Relaxed structures: I4/mmm In(101) on Fd-3m LuIr2(111)

7 cells of In(101) on 3 of LuIr2(111), with [12-1] along [1-21]; the film is strained by +4.0% and +3.4% in the plane and −6.2% along its normal. The learned potential PET-MAD placed the film on the substrate, for up to three pairs of terminations. DFT then relaxed up to 6 Å on each side of the interface, with the rest of the substrate held and the rest of the film rigid, and the same atoms of each slab alone.

The interface (In35Ir36Lu18), relaxed in r2SCAN+rVV10:
89
Lattice="0 9.1006 0 -7.8814 -4.5503 0 0 0 38.4" pbc="T T F"
Lu -5.255 -3.034 7.523
Lu -2.628 1.516 7.523
Lu -0.001 6.066 7.523
Ir -5.254 -0.004 7.849
Ir -2.627 4.546 7.849
Ir 0 9.097 7.849
Lu -7.878 -1.519 8.611
Lu -5.251 3.032 8.611
Lu -2.623 7.582 8.611
Ir -5.244 -1.502 10.067
Ir -6.549 0.743 10.072
Ir -3.954 0.749 10.074
Ir -1.295 0.743 10.072
Ir -7.871 3.049 10.067
Ir -2.616 3.048 10.067
Ir -6.581 5.299 10.074
Ir -3.922 5.293 10.072
Ir -1.327 5.299 10.074
Lu -7.88 -1.518 11.754
Lu -5.253 3.032 11.754
Lu -2.626 7.582 11.754
Ir -5.253 -3.033 12.198
Ir -7.88 1.517 12.198
Ir -2.626 1.517 12.198
Lu -5.254 0 12.752
Lu 0 0 12.752
Lu -2.627 4.55 12.752
Ir -6.547 -2.293 14.337
Ir -7.861 0.013 14.338
Ir -1.315 2.269 14.339
Ir -2.621 0.016 14.386
Ir -6.562 2.267 14.364
Ir -3.937 2.256 14.386
Ir -5.241 4.567 14.378
Ir -3.944 6.813 14.352
Ir -1.313 6.814 14.374
Lu -2.607 4.529 15.944
Lu -7.854 4.554 15.935
Lu -5.218 -0.049 15.986
Ir -7.838 -1.519 16.422
Ir -5.244 3.071 16.504
Ir -2.674 7.554 16.498
Lu -7.823 1.516 17.006
Lu -2.658 1.503 17.113
Lu -5.168 6.028 17.285
Ir -0.114 1.474 18.43
Ir -1.15 8.255 18.446
Ir -6.425 -0.847 18.486
Ir -3.753 3.681 18.548
Ir -1.142 3.903 18.514
Ir -5.354 1.486 18.565
Ir -2.582 5.997 18.555
Ir -6.479 3.9 18.703
Ir -3.786 -0.627 18.758
In -0.044 6.274 20.06
In -2.171 1.061 20.276
In -6.282 -2.998 20.459
In -5.065 3.186 20.927
In -5.444 0.083 20.991
In -2.152 4.08 20.995
In -3.371 6.932 20.975
In -0.084 5.534 23.103
In -1.21 2.169 23.156
In -6.856 4.165 23.233
In -6.063 -1.752 23.307
In -2.012 -0.94 23.274
In -4.29 1.439 23.413
In -3.65 5.003 23.413
In -7.607 -1.017 25.873
In -4.23 -0.367 25.873
In -0.852 0.283 25.873
In -6.481 2.233 25.873
In -3.104 2.883 25.873
In -5.356 5.484 25.873
In -1.978 6.134 25.873
In -7.245 -2.989 28.363
In -6.119 0.262 28.363
In -2.742 0.911 28.363
In -4.993 3.512 28.363
In -1.616 4.162 28.363
In -3.868 6.762 28.363
In -0.49 7.412 28.363
In -5.756 -1.697 30.977
In -2.378 -1.047 30.977
In -4.63 1.553 30.977
In -1.252 2.203 30.977
In -6.882 4.153 30.977
In -3.504 4.803 30.977
In -0.126 5.453 30.977

The strained slab of I4/mmm In(101) alone (In35), relaxed in r2SCAN+rVV10:
35
Lattice="0 9.1006 0 -7.8814 -4.5503 0 0 0 24" pbc="T T F"
In -6.973 -2.828 6.888
In -5.848 0.421 6.89
In -2.473 1.082 6.888
In -4.73 3.675 6.888
In -1.346 4.32 6.885
In -3.597 6.928 6.887
In -0.227 7.566 6.884
In -5.644 -1.573 9.461
In -2.265 -0.916 9.459
In -4.526 1.683 9.46
In -1.147 2.335 9.462
In -6.78 4.28 9.459
In -3.398 4.932 9.457
In -0.019 5.577 9.46
In -7.604 -0.986 12
In -4.226 -0.335 12
In -0.848 0.314 12
In -6.478 2.265 12
In -3.1 2.915 12
In -5.352 5.515 12
In -1.974 6.165 12
In -7.241 -2.958 14.49
In -6.115 0.293 14.49
In -2.738 0.943 14.49
In -4.99 3.543 14.49
In -1.612 4.193 14.49
In -3.864 6.793 14.49
In -0.486 7.443 14.49
In -5.752 -1.666 17.104
In -2.374 -1.016 17.104
In -4.626 1.584 17.104
In -1.249 2.234 17.104
In -6.878 4.184 17.104
In -3.5 4.834 17.104
In -0.123 5.484 17.104

The interface (In35Ir36Lu18), relaxed in r2SCAN+rVV10:
89
Lattice="0 9.1006 0 -7.8814 -4.5503 0 0 0 38.4" pbc="T T F"
Ir -5.243 -0.008 7.366
Ir -7.87 4.542 7.366
Ir -2.616 4.542 7.366
Lu -7.877 -1.524 7.845
Lu -5.25 3.026 7.845
Lu -2.623 7.577 7.845
Ir -5.26 -1.522 9.441
Ir -2.633 3.028 9.441
Ir -0.006 7.578 9.441
Ir -3.94 0.738 9.467
Ir -6.553 0.756 9.459
Ir -1.298 0.756 9.459
Ir -6.567 5.288 9.467
Ir -3.925 5.306 9.459
Ir -1.313 5.288 9.467
Lu -7.88 -1.525 11.055
Lu -5.253 3.026 11.055
Lu -2.626 7.576 11.055
Ir -7.879 1.513 11.589
Ir -2.625 1.513 11.589
Ir -5.252 6.063 11.589
Lu -5.256 -0.007 12.103
Lu -2.628 4.543 12.103
Lu -0.001 9.093 12.103
Ir -6.568 -2.275 13.738
Ir -3.941 -2.275 13.738
Ir -2.627 0 13.738
Ir -6.568 2.275 13.738
Ir -3.941 2.275 13.738
Ir -1.314 2.275 13.738
Ir -5.254 4.55 13.738
Ir 0 4.55 13.738
Ir -1.314 6.825 13.738
Lu -5.27 0.006 15.332
Lu -0.015 0.006 15.339
Lu -2.646 4.552 15.335
Ir -2.649 -1.502 15.88
Ir -5.269 3.043 15.888
Ir -0.025 3.042 15.887
Lu -5.279 -3.027 16.294
Lu -2.651 1.523 16.309
Lu -0.022 6.072 16.282
Ir -2.699 6.045 17.938
Ir -6.584 -0.779 17.993
Ir -3.972 -0.719 17.97
Ir -5.303 1.494 17.958
Ir -0.061 1.5 17.971
Ir -6.608 3.814 17.965
Ir -3.96 3.766 18.019
Ir -1.355 3.814 17.976
Ir -1.334 8.322 17.997
Lu -0.03 6.058 19.334
Lu -5.304 -3.045 19.37
Lu -2.662 1.535 19.414
In -2.683 -1.504 20.444
In -0.044 -0.002 20.51
In -5.318 3.011 20.479
In -0.039 3.056 20.469
In -2.675 4.6 20.515
In -5.296 -0.009 20.551
In -7.793 1.412 22.543
In -5.816 -3.349 22.613
In -2.842 2.479 22.734
In -1.239 -0.174 23.345
In -4.455 -0.374 23.495
In -2.843 5.797 23.537
In -0.046 3.083 23.785
In -5.557 2.985 23.872
In -2.855 -1.539 26.205
In -6.232 -0.888 26.205
In -0.603 1.062 26.205
In -3.981 1.712 26.205
In -7.358 2.362 26.205
In -1.729 4.312 26.205
In -5.106 4.962 26.205
In -4.706 -2.188 28.695
In -2.454 0.412 28.695
In -5.832 1.062 28.695
In -0.202 3.012 28.695
In -3.58 3.662 28.695
In -6.957 4.312 28.695
In -1.328 6.262 28.695
In -6.569 -2.832 31.309
In -4.317 -0.232 31.309
In -7.695 0.418 31.309
In -2.065 2.368 31.309
In -5.443 3.018 31.309
In -3.191 5.618 31.309
In -0.939 8.219 31.309

The interface (In35Ir36Lu18), relaxed in r2SCAN+rVV10:
89
Lattice="0 9.1006 0 -7.8814 -4.5503 0 0 0 38.4" pbc="T T F"
Ir -5.25 -1.499 7.495
Ir -6.54 0.739 7.5
Ir -3.957 0.739 7.506
Ir -1.286 0.739 7.5
Ir -7.877 3.051 7.495
Ir -2.623 3.051 7.495
Ir -6.584 5.289 7.506
Ir -3.913 5.289 7.5
Ir -1.33 5.289 7.506
Lu -7.877 -1.522 8.742
Lu -5.25 3.029 8.742
Lu -2.623 7.579 8.742
Ir -5.249 -3.029 9.589
Ir -7.876 1.521 9.589
Ir -2.622 1.521 9.589
Lu -5.251 -0.004 10.045
Lu -7.878 4.547 10.045
Lu -2.624 4.547 10.045
Ir -6.57 -2.272 11.686
Ir -7.876 -0.008 11.68
Ir -2.622 -0.008 11.68
Ir -6.552 2.281 11.676
Ir -3.943 2.278 11.686
Ir -1.297 2.281 11.676
Ir -5.249 4.543 11.68
Ir -3.925 6.831 11.676
Ir -1.316 6.828 11.686
Lu -5.254 0 13.287
Lu 0 0 13.287
Lu -2.627 4.55 13.287
Ir -2.623 -1.507 13.88
Ir -5.257 3.033 13.853
Ir -0.003 3.043 13.882
Lu -5.26 -3.027 14.241
Lu -2.629 1.52 14.248
Lu -0.009 6.068 14.245
Ir -6.601 3.802 15.947
Ir -6.56 -0.752 16.015
Ir -3.961 -0.761 15.987
Ir -1.321 -0.74 16.029
Ir -5.265 1.483 15.953
Ir -0.014 1.505 16.024
Ir -3.927 3.811 15.97
Ir -1.334 3.8 16.01
Ir -2.623 6.054 15.993
Lu -5.256 -3.031 17.382
Lu -2.631 1.502 17.387
Lu -0.025 6.082 17.384
Ir -5.221 0.001 18.231
Ir -7.856 4.516 18.239
Ir -2.654 4.57 18.237
Lu -5.259 3.024 18.279
Lu -0.005 3.045 18.476
Lu -2.648 -1.523 18.567
In -5.408 -1.72 20.392
In -1.414 0.967 20.355
In -1.061 5.312 20.367
In -4.448 1.188 20.591
In -7.235 3.233 20.598
In -4.059 4.628 20.595
In -2.614 -1.486 21.918
In -0.036 3.004 22.043
In -3.497 2.257 23.232
In -5.14 -0.784 23.302
In -0.656 0.259 23.277
In -6.858 1.872 23.258
In -5.373 5.058 23.264
In -1.908 5.08 23.289
In -7.555 -3.418 25.867
In -6.429 -0.168 25.867
In -3.051 0.482 25.867
In -5.303 3.082 25.867
In -1.925 3.732 25.867
In -4.177 6.333 25.867
In -0.799 6.983 25.867
In -6.067 -2.14 28.358
In -2.689 -1.49 28.358
In -4.941 1.11 28.358
In -1.563 1.76 28.358
In -7.192 3.711 28.358
In -3.815 4.361 28.358
In -0.437 5.011 28.358
In -4.577 -0.848 30.971
In -1.2 -0.198 30.971
In -6.829 1.752 30.971
In -3.451 2.402 30.971
In -0.074 3.052 30.971
In -5.703 5.002 30.971
In -2.325 5.652 30.971
